Relaxed surfaces of Zr2MgIn5 (P4/mmm)

Miller indices refer to the conventional cell with roughly a = 4.4 Å, c = 8.9 Å. A slab's termination, or an adsorbate's site, needn't be the most stable one. Unless it was free, the lattice is the bulk crystal's, which may come from another functional.

A (112) slab (20 In, 4 Mg and 8 Zr atoms), relaxed in r2SCAN:
32
Lattice="6.3174 0 0 0 10.8036 0 0 0 22.7637" pbc="T T F"
In 1.581 0.821 7.25
In 4.737 0.821 7.25
Mg 0 8.965 7.227
In 3.159 3.55 7.333
In 1.569 6.312 7.332
In 4.749 6.312 7.332
Zr 3.159 8.987 7.67
Zr 0 3.55 7.768
Mg 3.159 7.083 10.041
In 1.565 9.775 10.003
In 4.752 9.775 10.003
In 0 1.663 10.052
In 1.607 4.473 10.115
In 4.71 4.473 10.115
Zr 3.159 1.71 10.242
Zr 0 7.11 10.161
Zr 0 10.662 12.521
Zr 3.159 5.262 12.603
In 1.552 7.899 12.648
In 4.766 7.899 12.648
Mg 0 5.289 12.723
In 3.159 10.709 12.712
In 1.594 2.597 12.76
In 4.724 2.597 12.76
Zr 3.159 8.822 14.996
Zr 0 3.384 15.094
In 1.59 6.059 15.432
In 4.727 6.059 15.432
In 0 8.822 15.431
In 1.578 0.747 15.514
In 4.74 0.747 15.514
Mg 3.159 3.407 15.536

A (100) slab (15 In, 3 Mg and 6 Zr atoms), relaxed in r2SCAN with the first 8 atoms held:
24
Lattice="4.4671 0 0 0 8.764 0 0 0 26.1678" pbc="T T F"
Zr 0 0 11.967
In 2.234 2.126 11.967
Zr 0 4.382 11.967
In 2.234 6.638 11.967
Mg 2.234 0 14.201
In 0 2.126 14.201
In 2.234 4.382 14.201
In 0 6.638 14.201
In 2.234 2.158 7.244
In 2.234 6.606 7.244
Zr 0 0 7.617
Zr 0 4.382 7.737
Mg 2.234 0 9.698
In 0 2.114 9.705
In 2.234 4.382 9.726
In 0 6.65 9.705
Zr 0 4.382 16.271
Zr 0 0 16.434
In 2.234 2.158 16.518
In 2.234 6.606 16.518
Mg 2.234 0 18.759
In 0 2.233 18.785
In 2.234 4.382 18.79
In 0 6.531 18.785

A (114) slab (30 In, 6 Mg and 12 Zr atoms), relaxed in r2SCAN:
48
Lattice="6.3174 0 0 0 15.3769 0 0 0 25.6944" pbc="T T F"
In 1.523 2.72 7.622
In 4.794 2.72 7.622
Mg 3.159 5.191 8.077
In 3.159 12.667 8.277
Zr 0 5.09 8.559
Zr 0 12.721 8.693
In 1.607 7.629 8.924
In 4.711 7.629 8.924
In 1.566 15.283 9.066
In 4.751 15.283 9.066
In 0 9.988 9.864
Mg 0 2.37 10.205
Zr 3.159 2.4 10.178
Zr 3.159 10.084 10.219
In 1.593 4.965 11.001
In 4.724 4.965 11.001
In 1.598 12.663 11.136
In 4.719 12.663 11.136
Mg 3.159 15.171 11.834
In 3.159 7.497 11.852
Zr 0 7.49 12.027
Zr 0 15.173 11.977
In 1.605 2.316 12.824
In 4.712 2.316 12.824
In 1.554 10.074 12.87
In 4.764 10.074 12.87
Zr 3.159 4.899 13.668
Zr 3.159 12.593 13.718
In 0 4.893 13.843
Mg 0 12.596 13.861
In 1.561 15.103 14.558
In 4.757 15.103 14.558
In 1.566 7.424 14.693
In 4.752 7.424 14.693
Zr 0 2.306 15.475
Zr 0 9.99 15.517
Mg 3.159 10.02 15.489
In 3.159 2.402 15.83
In 1.593 12.483 16.629
In 4.725 12.483 16.629
In 1.552 4.76 16.77
In 4.766 4.76 16.77
Zr 3.159 15.046 17.001
Zr 3.159 7.299 17.136
In 0 15.099 17.418
Mg 0 7.198 17.618
In 1.635 9.67 18.072
In 4.682 9.67 18.072

A (113) slab (50 In, 10 Mg and 20 Zr atoms), relaxed in r2SCAN:
80
Lattice="6.3174 0 0 0 25.8152 0 0 0 25.7236" pbc="T T F"
In 3.159 3.132 7.406
Zr 0 3.188 7.829
In 1.589 5.821 7.974
In 4.729 5.821 7.974
In 1.553 18.847 8.105
In 4.764 18.847 8.105
Mg 3.159 21.384 8.131
Mg 0 8.382 8.406
Zr 0 21.314 8.641
In 1.599 23.898 8.697
In 4.718 23.898 8.697
Zr 3.159 8.336 8.856
In 1.574 10.954 8.897
In 4.743 10.954 8.897
In 0 0.588 9.305
In 3.159 13.542 9.482
Zr 3.159 0.697 9.649
Zr 0 13.483 9.917
In 1.547 16.174 9.999
In 4.77 16.174 9.999
In 1.616 3.425 10.241
In 4.701 3.425 10.241
Mg 0 18.796 10.69
Zr 3.159 18.774 10.69
Mg 3.159 5.979 10.776
Zr 0 6.018 10.858
In 1.601 21.489 11.074
In 4.716 21.489 11.074
In 1.566 8.616 11.295
In 4.752 8.616 11.295
In 3.159 24.151 11.58
In 0 11.215 11.843
Zr 0 24.139 11.751
Zr 3.159 11.224 12.037
In 1.555 1.014 12.26
In 4.763 1.014 12.26
In 1.612 13.952 12.418
In 4.705 13.952 12.418
Mg 0 3.632 12.862
Zr 3.159 3.632 12.862
Zr 0 16.539 12.862
Mg 3.159 16.539 12.862
In 1.612 19.126 13.306
In 4.705 19.126 13.306
In 1.555 6.249 13.464
In 4.763 6.249 13.464
Zr 3.159 21.855 13.687
In 0 21.864 13.881
Zr 0 8.939 13.972
In 3.159 8.928 14.144
In 1.566 24.462 14.429
In 4.752 24.462 14.429
In 1.601 11.59 14.65
In 4.716 11.59 14.65
Zr 0 1.245 14.866
Mg 3.159 1.284 14.948
Mg 0 14.282 15.033
Zr 3.159 14.304 15.034
In 1.616 3.838 15.483
In 4.701 3.838 15.483
In 1.547 16.904 15.725
In 4.77 16.904 15.725
Zr 0 19.595 15.806
Zr 3.159 6.567 16.074
In 3.159 19.537 16.242
In 0 6.675 16.419
In 1.574 22.125 16.827
In 4.743 22.125 16.827
Zr 3.159 24.743 16.868
In 1.599 9.18 17.026
In 4.718 9.18 17.026
Zr 0 11.765 17.082
Mg 0 24.697 17.318
Mg 3.159 11.695 17.592
In 1.553 14.231 17.618
In 4.764 14.231 17.618
In 1.589 1.442 17.749
In 4.729 1.442 17.749
Zr 0 4.075 17.895
In 3.159 4.131 18.317

A (212) slab (30 In, 6 Mg and 12 Zr atoms), relaxed in r2SCAN with the first 16 atoms held:
48
Lattice="9.8368 0 0 -2.0286 9.7806 0 0 0 25.0519" pbc="T T F"
In 8.688 2.822 11.136
Mg 6.794 0.389 11.163
In 0.861 5.279 11.163
In 2.872 7.737 11.19
In 7.673 5.672 12.044
In 3.886 0.806 12.099
Zr 5.78 3.239 12.072
Zr -0.153 8.129 12.072
In 0.861 1.199 12.98
In 2.872 3.656 13.008
Mg 4.765 6.089 12.98
In 6.659 8.522 12.953
In 7.673 1.592 13.862
Zr -0.153 4.049 13.889
In 1.857 6.506 13.916
Zr 3.751 8.939 13.889
In 0.8 1.338 7.358
In 2.677 3.7 7.435
In 4.612 6.164 7.531
Mg 6.744 8.593 7.518
In -0.224 4.098 8.236
In 3.822 9.011 8.251
Zr 7.871 1.573 8.594
Zr 1.835 6.489 8.683
Mg 6.764 4.501 9.032
In 4.906 2.068 9.149
In 0.849 9.393 9.092
In -1.115 6.918 9.181
In 7.749 9.736 10.223
In 3.909 4.837 10.251
Zr 5.824 7.305 10.264
Zr 1.909 2.393 10.369
In 6.663 4.395 14.737
Mg 4.801 2.023 14.785
In -1.092 6.93 14.761
In 0.847 9.336 14.821
Zr 7.642 9.76 15.584
Zr 3.734 4.831 15.655
In 1.759 2.479 15.934
In 5.598 7.333 15.91
In 6.703 0.367 16.783
In 8.692 2.752 16.817
In 0.914 5.304 16.849
Mg 2.766 7.674 16.875
Zr 7.734 5.64 17.151
Zr 3.767 0.814 17.285
In 5.698 3.259 17.571
In -0.188 8.169 17.625

A (113) slab (25 In, 5 Mg and 10 Zr atoms), relaxed in r2SCAN with the first 16 atoms held:
40
Lattice="6.3174 0 0 3.1587 12.9076 0 0 0 25.1394" pbc="T T F"
Mg 3.159 5.951 10.717
Zr 6.317 5.951 10.717
In 4.738 8.553 11.205
In 7.897 8.553 11.205
Zr 3.159 11.245 11.789
In 6.317 11.245 11.789
In 1.579 1.029 12.374
In 4.738 1.029 12.374
Zr 3.159 3.632 12.862
Mg 6.317 3.632 12.862
In 1.579 6.234 13.35
In 4.738 6.234 13.35
In 3.159 8.926 13.934
Zr 6.317 8.926 13.934
In 4.738 11.617 14.518
In 7.897 11.617 14.518
In 3.159 2.997 7.434
Zr 6.316 3.081 7.85
In 1.598 5.719 7.895
In 4.718 5.718 7.893
Mg 6.317 8.293 8.311
Zr 3.158 8.265 8.751
In 4.767 10.87 8.802
In 7.866 10.867 8.806
In 6.317 0.496 9.358
Zr 3.159 0.615 9.735
In 1.621 3.348 10.255
In 4.695 3.348 10.255
Mg 3.159 1.365 15.009
Zr 6.317 1.368 14.993
In 1.609 3.952 15.736
In 4.711 3.952 15.734
Zr 3.16 6.646 15.865
In 6.318 6.556 16.28
In 4.733 9.137 16.911
In 7.904 9.136 16.914
Zr 6.319 11.734 16.97
Mg 3.16 11.634 17.477
In 1.598 1.264 17.595
In 4.722 1.264 17.596

A (001) slab (10 In, 2 Mg and 4 Zr atoms), relaxed in r2SCAN with the first 8 atoms held:
16
Lattice="4.4671 0 0 0 4.4671 0 0 0 30.2716" pbc="T T F"
Zr 0 0 11.882
Mg 2.234 2.234 11.882
In 2.234 0 14.008
In 0 2.234 14.008
Zr 0 0 16.264
In 2.234 2.234 16.264
In 2.234 0 18.52
In 0 2.234 18.52
In 2.234 2.234 7.183
Zr 0 0 7.682
In 2.234 0 9.716
In 0 2.234 9.716
Zr 0 0 20.584
Mg 2.234 2.234 20.726
In 2.234 0 22.857
In 0 2.234 22.857

A (312) slab (40 In, 8 Mg and 16 Zr atoms), relaxed in r2SCAN:
64
Lattice="10.8036 0 0 3.4153 12.0401 0 0 0 24.4516" pbc="T T F"
In 8.11 0.886 7.435
In 4.514 6.873 7.424
In 3.587 3.87 7.45
In 9.779 6.87 7.476
Mg 5.229 9.779 7.526
In 2.854 0.962 7.571
Zr 8.882 3.882 7.74
Zr 10.636 9.882 7.888
Mg 10.865 1.63 8.515
In 6.233 4.706 8.644
In 12.581 7.665 8.617
In 7.886 10.674 8.597
In 11.624 4.61 8.662
In 13.401 10.712 8.666
Zr 7.109 7.663 8.941
Zr 5.457 1.669 9.05
Zr 5.251 11.506 10.145
In 2.632 2.481 10.216
In 8.175 2.522 10.208
Mg 8.954 5.511 10.235
In 4.406 8.521 10.192
Zr 3.524 5.508 10.285
In 9.736 8.461 10.285
In 10.667 11.539 10.277
In 10.029 0.332 11.409
Zr 10.792 3.312 11.541
In 6.314 6.346 11.521
In 11.598 6.295 11.476
Mg 7.114 9.37 11.548
In 4.492 0.249 11.584
In 5.421 3.343 11.551
Zr 12.465 9.34 11.584
Mg 1.843 1.098 12.904
Zr 7.295 1.128 12.867
In 2.642 4.123 12.931
In 3.536 7.125 12.9
Zr 8.968 7.156 12.91
In 4.464 10.219 12.867
In 8.163 4.173 12.976
In 9.731 10.137 13.043
In 10.024 2.007 14.167
Zr 5.433 4.96 14.166
Mg 10.806 4.958 14.216
In 11.585 7.946 14.243
In 6.325 7.988 14.236
In 12.509 10.969 14.174
In 4.551 1.947 14.26
Zr 7.121 11.002 14.306
Zr 3.499 8.8 15.402
Zr 1.848 2.805 15.511
In 7.179 2.803 15.834
In 2.723 5.762 15.808
In 8.136 5.858 15.79
In 9.775 11.796 15.785
Mg 8.895 8.838 15.937
In 4.486 11.834 15.855
Zr 9.124 0.586 16.563
Zr 10.878 6.586 16.711
Mg 3.728 0.689 16.926
In 6.103 9.506 16.881
In 4.443 3.595 17.028
In 9.981 3.598 16.976
In 5.37 6.598 17.001
In 11.65 9.583 17.017

A (116) slab (40 In, 8 Mg and 16 Zr atoms), relaxed in r2SCAN with the first 24 atoms held:
64
Lattice="6.3174 0 0 0 20.8806 0 0 0 28.1985" pbc="T T F"
In 1.579 6.004 12.744
In 4.738 6.004 12.744
Mg 0 0.811 12.803
Zr 3.159 0.811 12.803
Zr 0 11.252 12.803
In 3.159 11.252 12.803
In 1.579 16.499 12.862
In 4.738 16.499 12.862
In 1.579 3.137 14.07
In 4.738 3.137 14.07
In 0 8.385 14.129
Zr 3.159 8.385 14.129
Zr 0 18.825 14.129
Mg 3.159 18.825 14.129
In 1.579 13.632 14.188
In 4.738 13.632 14.188
In 1.579 0.27 15.395
In 4.738 0.27 15.395
Zr 0 5.518 15.455
In 3.159 5.518 15.455
In 1.579 10.765 15.514
In 4.738 10.765 15.514
Mg 0 15.958 15.455
Zr 3.159 15.958 15.455
In 3.159 1.826 7.485
Zr 0 1.774 7.891
In 0 19.665 8.639
In 1.582 4.31 8.722
In 4.735 4.31 8.722
Zr 3.159 19.899 9.063
Mg 0 6.646 9.932
In 3.159 16.861 9.923
In 1.601 1.359 10.271
In 4.716 1.359 10.271
Zr 3.159 6.505 10.318
Zr 0 17.046 10.347
In 1.562 8.99 11.184
In 4.755 8.99 11.184
In 0 14.001 11.201
Mg 3.159 3.664 11.424
In 1.578 19.348 11.539
In 4.74 19.348 11.539
Zr 0 3.659 11.559
Zr 3.159 14.204 11.674
Zr 3.159 2.735 16.567
Zr 0 13.072 16.708
In 1.615 7.822 16.815
In 4.703 7.822 16.815
In 1.558 18.277 16.768
In 4.759 18.277 16.768
Mg 3.159 13.134 16.867
In 0 2.488 16.95
Zr 3.159 10.208 18.019
Mg 0 10.218 18.052
In 1.557 15.437 18.135
In 4.761 15.437 18.135
In 1.586 4.763 18.346
In 4.731 4.763 18.346
Zr 0 7.217 19.183
In 1.554 12.493 19.444
In 4.763 12.493 19.444
Mg 3.159 6.979 19.676
In 1.542 9.397 20.488
In 4.775 9.397 20.488

A (116) slab (60 In, 12 Mg and 24 Zr atoms), relaxed in r2SCAN with the first 24 atoms held:
96
Lattice="6.3174 0 0 0 20.8806 0 0 0 33.5016" pbc="T T F"
In 1.579 0.27 15.395
In 4.738 0.27 15.395
Zr 0 5.518 15.455
In 3.159 5.518 15.455
In 1.579 10.765 15.514
In 4.738 10.765 15.514
Mg 0 15.958 15.455
Zr 3.159 15.958 15.455
In 1.579 18.284 16.721
In 4.738 18.284 16.721
In 0 2.651 16.78
Zr 3.159 2.651 16.78
In 1.579 7.898 16.84
In 4.738 7.898 16.84
Zr 0 13.091 16.78
Mg 3.159 13.091 16.78
In 1.579 15.417 18.047
In 4.738 15.417 18.047
Mg 0 10.224 18.106
Zr 3.159 10.224 18.106
Zr 0 20.664 18.106
In 3.159 20.664 18.106
In 1.579 5.031 18.166
In 4.738 5.031 18.166
In 3.159 1.799 7.515
Zr 0 1.747 7.929
In 1.584 4.275 8.744
In 4.733 4.275 8.744
In 0 19.655 8.666
Zr 3.159 19.904 9.097
Mg 0 6.618 9.87
In 3.159 16.872 9.915
In 1.604 1.356 10.319
In 4.714 1.356 10.319
Zr 3.159 6.482 10.302
Zr 0 17.045 10.358
In 1.547 8.962 11.114
In 4.771 8.962 11.114
In 0 13.995 11.194
Mg 3.159 3.676 11.469
Zr 0 3.66 11.598
Zr 3.159 14.215 11.636
In 1.573 19.341 11.562
In 4.745 19.341 11.562
In 3.159 11.219 12.417
In 1.545 6.072 12.711
In 4.772 6.072 12.711
Mg 0 0.793 12.849
Zr 0 11.207 12.833
Zr 3.159 0.811 12.884
In 1.574 16.476 12.857
In 4.744 16.476 12.857
In 0 8.404 14.023
In 1.579 3.153 14.089
In 4.739 3.153 14.089
In 1.568 13.599 14.137
In 4.749 13.599 14.137
Mg 3.159 18.803 14.138
Zr 3.159 8.358 14.194
Zr 0 18.822 14.173
Zr 0 7.391 19.441
In 1.544 12.53 19.377
In 4.774 12.53 19.377
In 0 17.807 19.424
Zr 3.159 17.791 19.404
In 1.581 2.171 19.493
In 4.737 2.171 19.493
Mg 3.159 7.389 19.523
Zr 0 14.972 20.647
Zr 3.159 4.436 20.7
Mg 0 4.526 20.819
In 3.159 14.95 20.811
In 1.589 20.178 20.798
In 4.728 20.178 20.798
In 1.6 9.669 20.941
In 4.718 9.669 20.941
Zr 3.159 12.198 21.882
Zr 0 1.608 21.984
In 1.581 6.782 22.137
In 4.736 6.782 22.137
In 1.611 17.242 22.119
In 4.707 17.242 22.119
Mg 3.159 1.643 22.175
In 0 11.984 22.284
Zr 3.159 19.606 23.304
Mg 0 19.653 23.328
In 1.577 3.939 23.438
In 4.74 3.939 23.438
In 1.583 14.227 23.671
In 4.735 14.227 23.671
Zr 0 16.689 24.487
In 1.541 1.03 24.747
In 4.777 1.03 24.747
Mg 3.159 16.475 24.97
In 1.532 18.888 25.808
In 4.786 18.888 25.808

A (115) slab (35 In, 7 Mg and 14 Zr atoms), relaxed in r2SCAN with the first 24 atoms held:
56
Lattice="6.3174 0 0 3.1587 18.0623 0 0 0 27.5872" pbc="T T F"
In 4.738 17.14 11.772
In 7.897 17.14 11.772
In 3.159 11.903 12.098
Zr 6.317 11.903 12.098
In 1.579 6.665 12.424
In 4.738 6.665 12.424
Zr 3.159 1.49 12.864
Mg 6.317 1.49 12.864
In 4.738 14.378 13.305
In 7.897 14.378 13.305
Zr 3.159 9.141 13.631
In 6.317 9.141 13.631
In 1.579 3.903 13.957
In 4.738 3.903 13.957
Zr 3.159 16.791 14.397
Mg 6.317 16.791 14.397
In 4.738 11.616 14.837
In 7.897 11.616 14.837
In 3.159 6.379 15.163
Zr 6.317 6.379 15.163
In 1.579 1.141 15.489
In 4.738 1.141 15.489
Mg 3.159 14.029 15.93
Zr 6.317 14.029 15.93
In 3.159 2.123 7.481
Zr 6.317 2.099 7.89
In 1.582 4.689 8.535
In 4.735 4.689 8.535
In 3.159 17.238 8.857
Zr 6.317 17.498 9.262
Mg 6.317 7.102 9.571
Zr 3.159 6.99 9.968
In 1.6 1.858 10.296
In 4.717 1.858 10.296
In 6.317 14.536 10.325
In 4.753 9.527 10.654
In 7.882 9.527 10.654
Zr 3.159 14.753 10.765
Mg 3.159 4.239 11.279
Zr 6.317 4.244 11.413
In 1.616 8.776 16.353
In 4.702 8.776 16.353
Zr 3.159 3.686 16.474
In 6.317 3.466 16.875
In 4.715 16.437 17.088
In 7.92 16.437 17.088
Zr 3.159 11.238 17.38
Mg 6.317 11.259 17.416
In 1.586 5.838 18.099
In 4.732 5.838 18.099
In 4.742 13.624 18.633
In 7.893 13.624 18.633
Zr 6.317 8.343 18.76
Mg 3.159 8.139 19.272
In 4.776 10.61 19.903
In 7.859 10.61 19.903
